Relaxed structures: P-3m1 MgBr2(0001) on F-43m SiGe(110)

10 cells of MgBr2(0001) on 6 of SiGe(110), with [1-100] along [1-1-2]; the film is strained by +2.3% and +0.2% in the plane and −0.3% along its normal. The learned potential PET-MAD placed the film on the substrate, for up to three pairs of terminations. DFT then relaxed up to 6 Å on each side of the interface, with the rest of the substrate held and the rest of the film rigid, and the same atoms of each slab alone.

The interface (60 Br, 72 Ge, 12 H, 30 Mg and 72 Si atoms), relaxed in r2SCAN+rVV10:
246
Lattice="3.9106 5.5305 0 -15.6426 11.061 0 0 0 56" pbc="T T F"
H -1.949 3.64 7.143
H 1.962 3.64 7.143
H -9.77 9.171 7.143
H -5.859 9.171 7.143
H -1.949 9.171 7.143
H -9.77 14.701 7.143
H 0.014 0.519 7.173
H -7.808 6.05 7.173
H -3.897 6.05 7.173
H 0.014 6.05 7.173
H -11.718 11.581 7.173
H -7.808 11.58 7.173
Si 0.007 1.399 8.38
Ge -1.948 2.748 8.396
Si -7.814 6.929 8.38
Si -3.903 6.929 8.38
Si 0.007 6.929 8.38
Ge -9.769 8.278 8.396
Ge -5.858 8.278 8.396
Ge -1.948 8.278 8.396
Si -11.725 12.46 8.38
Si -7.814 12.46 8.38
Ge -13.68 13.809 8.396
Ge -9.769 13.809 8.396
Si -5.86 4.153 10.315
Si -1.95 4.153 10.315
Si 1.961 4.153 10.315
Ge -7.814 5.533 10.316
Ge -3.903 5.533 10.316
Ge 0.007 5.533 10.316
Si -13.681 9.684 10.315
Si -9.771 9.684 10.315
Si -5.86 9.684 10.315
Ge -15.635 11.063 10.316
Ge -11.725 11.063 10.316
Ge -7.814 11.063 10.316
Si 0.003 1.384 12.268
Ge -1.951 2.766 12.27
Si -7.819 6.914 12.268
Si -3.908 6.914 12.268
Si 0.003 6.914 12.268
Ge -9.773 8.297 12.27
Ge -5.862 8.297 12.27
Ge -1.952 8.297 12.27
Si -11.729 12.445 12.268
Si -7.819 12.445 12.268
Ge -13.683 13.828 12.27
Ge -9.773 13.827 12.27
Ge 0 0 14.224
Si -5.866 4.148 14.224
Si -1.955 4.148 14.224
Si 1.955 4.148 14.224
Ge -7.821 5.53 14.224
Ge -3.911 5.53 14.224
Ge 0 5.53 14.224
Si -13.687 9.678 14.224
Si -9.777 9.678 14.224
Si -5.866 9.678 14.224
Ge -11.732 11.061 14.224
Ge -7.821 11.061 14.224
Si 0 1.383 16.179
Ge -1.955 2.765 16.179
Ge 1.955 2.765 16.179
Si -7.821 6.913 16.179
Si -3.911 6.913 16.179
Si 0 6.913 16.179
Ge -9.777 8.296 16.179
Ge -5.866 8.296 16.179
Ge -1.955 8.296 16.179
Si -11.732 12.444 16.179
Si -7.821 12.444 16.179
Ge -9.777 13.826 16.179
Ge 0 0 18.135
Si -5.866 4.148 18.135
Si -1.955 4.148 18.135
Si 1.955 4.148 18.135
Ge -7.821 5.53 18.135
Ge -3.911 5.53 18.135
Ge 0 5.53 18.135
Si -13.687 9.678 18.135
Si -9.777 9.678 18.135
Si -5.866 9.678 18.135
Ge -11.732 11.061 18.135
Ge -7.821 11.061 18.135
Si 0 1.383 20.09
Ge -1.955 2.765 20.09
Ge 1.955 2.765 20.09
Si -7.821 6.913 20.09
Si -3.911 6.913 20.09
Si 0 6.913 20.09
Ge -9.777 8.296 20.09
Ge -5.866 8.296 20.09
Ge -1.955 8.296 20.09
Si -11.732 12.444 20.09
Si -7.821 12.444 20.09
Ge -9.777 13.826 20.09
Ge 0 0 22.045
Si -5.866 4.148 22.045
Si -1.955 4.148 22.045
Si 1.955 4.148 22.045
Ge -7.821 5.53 22.045
Ge -3.911 5.53 22.045
Ge 0 5.53 22.045
Si -13.687 9.678 22.045
Si -9.777 9.678 22.045
Si -5.866 9.678 22.045
Ge -11.732 11.061 22.045
Ge -7.821 11.061 22.045
Si 0 1.383 24.001
Ge -1.955 2.765 24.001
Ge 1.955 2.765 24.001
Si -7.821 6.913 24.001
Si -3.911 6.913 24.001
Si 0 6.913 24.001
Ge -9.777 8.296 24.001
Ge -5.866 8.296 24.001
Ge -1.955 8.296 24.001
Si -11.732 12.444 24.001
Si -7.821 12.444 24.001
Ge -9.777 13.826 24.001
Ge 0.001 0.015 25.973
Si -5.865 4.154 25.954
Si -1.956 4.153 25.956
Si 1.954 4.158 25.956
Ge -7.82 5.541 25.969
Ge -3.911 5.544 25.969
Ge -0.003 5.544 25.97
Si -13.685 9.686 25.956
Si -9.776 9.682 25.958
Si -5.868 9.687 25.954
Ge -11.73 11.073 25.966
Ge -7.823 11.076 25.973
Ge -1.96 2.724 27.915
Ge -9.773 8.247 27.914
Ge -5.869 8.262 27.912
Ge -1.96 8.267 27.918
Ge -13.685 13.795 27.917
Ge -9.773 13.797 27.919
Si 0.002 1.345 27.977
Si -7.816 6.864 27.974
Si -3.913 6.878 27.966
Si -0.008 6.878 27.969
Si -11.729 12.415 27.957
Si -7.823 12.401 27.981
Si -5.87 4.584 29.39
Si -1.98 4.574 29.372
Si 1.963 4.578 29.389
Si -13.697 10.113 29.389
Si -9.76 10.098 29.372
Si -5.867 10.101 29.39
Ge -7.826 5.738 30.149
Ge -0.015 5.715 30.112
Ge -3.92 5.756 30.142
Ge -11.718 11.258 30.1
Ge -0.002 0.225 30.161
Ge -7.818 11.263 30.153
Br -6.066 7.14 33.438
Br -2.533 8.786 33.441
Br -9.245 9.346 33.447
Br -2.902 4.901 33.531
Br -5.707 11.002 33.462
Br -8.862 13.232 33.499
Br 0.186 2.713 33.56
Br 0.611 6.587 33.585
Br -12.379 11.561 33.59
Br -11.96 15.413 33.579
Mg -5.163 5.111 34.939
Mg -8.295 7.32 34.92
Mg -4.772 8.977 34.926
Mg -7.922 11.185 34.941
Mg -1.635 6.778 34.997
Mg -11.442 9.512 35
Mg -2.023 2.897 35.061
Mg 1.477 4.543 35.066
Mg -14.568 11.738 35.067
Mg -11.041 13.392 35.053
Br -7.385 5.293 36.409
Br -3.874 6.967 36.434
Br -10.505 7.481 36.435
Br -6.999 9.15 36.414
Br -1.124 0.866 36.548
Br -4.281 3.106 36.484
Br -0.745 4.754 36.528
Br -13.638 9.689 36.527
Br -10.103 11.342 36.478
Br -13.256 13.579 36.549
Br 0.16 2.687 39.736
Br -2.969 4.899 39.736
Br 0.551 6.558 39.736
Br -6.097 7.111 39.736
Br -2.578 8.77 39.736
Br -9.226 9.323 39.736
Br -5.706 10.983 39.736
Br -12.354 11.536 39.736
Br -8.835 13.195 39.736
Br -11.963 15.407 39.736
Mg -2.056 2.871 41.219
Mg 1.463 4.53 41.219
Mg -5.185 5.083 41.219
Mg -1.665 6.742 41.219
Mg -8.313 7.295 41.219
Mg -4.794 8.954 41.219
Mg -11.442 9.508 41.219
Mg -7.922 11.167 41.219
Mg -14.57 11.72 41.219
Mg -11.051 13.379 41.219
Br -1.143 0.844 42.702
Br -4.272 3.056 42.702
Br -0.752 4.715 42.702
Br -7.401 5.268 42.702
Br -3.881 6.927 42.702
Br -10.529 7.48 42.702
Br -7.009 9.139 42.702
Br -13.658 9.693 42.702
Br -10.138 11.352 42.702
Br -13.267 13.564 42.702
Br 0.148 2.66 45.926
Br -2.98 4.872 45.926
Br 0.539 6.531 45.926
Br -6.109 7.085 45.926
Br -2.589 8.744 45.926
Br -9.237 9.297 45.926
Br -5.718 10.956 45.926
Br -12.366 11.509 45.926
Br -8.846 13.168 45.926
Br -11.975 15.38 45.926
Mg -2.068 2.847 47.406
Mg 1.451 4.506 47.406
Mg -5.197 5.059 47.406
Mg -1.677 6.718 47.406
Mg -8.325 7.271 47.406
Mg -4.806 8.93 47.406
Mg -11.454 9.483 47.406
Mg -7.934 11.143 47.406
Mg -14.582 11.696 47.406
Mg -11.063 13.355 47.406
Br -0.765 4.687 48.898
Br 2.755 6.346 48.898
Br -3.894 6.899 48.898
Br -0.374 8.558 48.898
Br -7.022 9.111 48.898
Br -3.503 10.77 48.898
Br -10.151 11.323 48.898
Br -6.631 12.982 48.898
Br -13.279 13.536 48.898
Br -9.76 15.195 48.898

The strained slab of P-3m1 MgBr2(0001) alone (60 Br and 30 Mg atoms), relaxed in r2SCAN+rVV10:
90
Lattice="3.9106 5.5305 0 -15.6426 11.061 0 0 0 28.8" pbc="T T F"
Br 0.173 2.692 6.719
Br -2.959 4.903 6.72
Br 0.563 6.563 6.721
Br -6.086 7.119 6.722
Br -2.567 8.778 6.723
Br -9.213 9.331 6.719
Br -5.695 10.99 6.719
Br -12.343 11.544 6.72
Br -8.823 13.204 6.72
Br -11.951 15.414 6.721
Mg -2.046 2.879 8.208
Mg 1.474 4.537 8.209
Mg -5.175 5.092 8.209
Mg -1.657 6.749 8.207
Mg -8.304 7.304 8.208
Mg -4.785 8.965 8.21
Mg -11.431 9.518 8.207
Mg -7.913 11.177 8.208
Mg -14.56 11.728 8.21
Mg -11.041 13.388 8.209
Br -1.134 0.846 9.69
Br -4.263 3.058 9.688
Br -0.741 4.719 9.689
Br -7.39 5.274 9.691
Br -3.871 6.932 9.688
Br -10.52 7.487 9.687
Br -7.002 9.146 9.689
Br -13.645 9.696 9.689
Br -10.127 11.356 9.689
Br -13.255 13.567 9.691
Br 0.161 2.682 12.919
Br -2.967 4.895 12.919
Br 0.552 6.554 12.919
Br -6.096 7.107 12.919
Br -2.576 8.766 12.919
Br -9.224 9.319 12.919
Br -5.705 10.978 12.919
Br -12.353 11.531 12.919
Br -8.833 13.19 12.919
Br -11.962 15.402 12.919
Mg -2.055 2.866 14.403
Mg 1.465 4.526 14.403
Mg -5.184 5.079 14.403
Mg -1.664 6.738 14.403
Mg -8.312 7.291 14.403
Mg -4.792 8.95 14.403
Mg -11.441 9.503 14.403
Mg -7.921 11.162 14.403
Mg -14.569 11.715 14.403
Mg -11.049 13.374 14.403
Br -1.142 0.839 15.886
Br -4.271 3.051 15.886
Br -0.751 4.711 15.886
Br -7.399 5.264 15.886
Br -3.88 6.923 15.886
Br -10.528 7.476 15.886
Br -7.008 9.135 15.886
Br -13.656 9.688 15.886
Br -10.137 11.347 15.886
Br -13.265 13.559 15.886
Br 0.15 2.656 19.109
Br -2.979 4.868 19.109
Br 0.541 6.527 19.109
Br -6.108 7.08 19.109
Br -2.588 8.739 19.109
Br -9.236 9.292 19.109
Br -5.716 10.951 19.109
Br -12.365 11.504 19.109
Br -8.845 13.163 19.109
Br -11.973 15.376 19.109
Mg -2.067 2.842 20.59
Mg 1.453 4.501 20.59
Mg -5.196 5.054 20.59
Mg -1.676 6.714 20.59
Mg -8.324 7.267 20.59
Mg -4.804 8.926 20.59
Mg -11.453 9.479 20.59
Mg -7.933 11.138 20.59
Mg -14.581 11.691 20.59
Mg -11.061 13.35 20.59
Br -0.764 4.682 22.081
Br 2.756 6.341 22.081
Br -3.892 6.894 22.081
Br -0.373 8.554 22.081
Br -7.021 9.107 22.081
Br -3.501 10.766 22.081
Br -10.149 11.319 22.081
Br -6.63 12.978 22.081
Br -13.278 13.531 22.081
Br -9.758 15.19 22.081
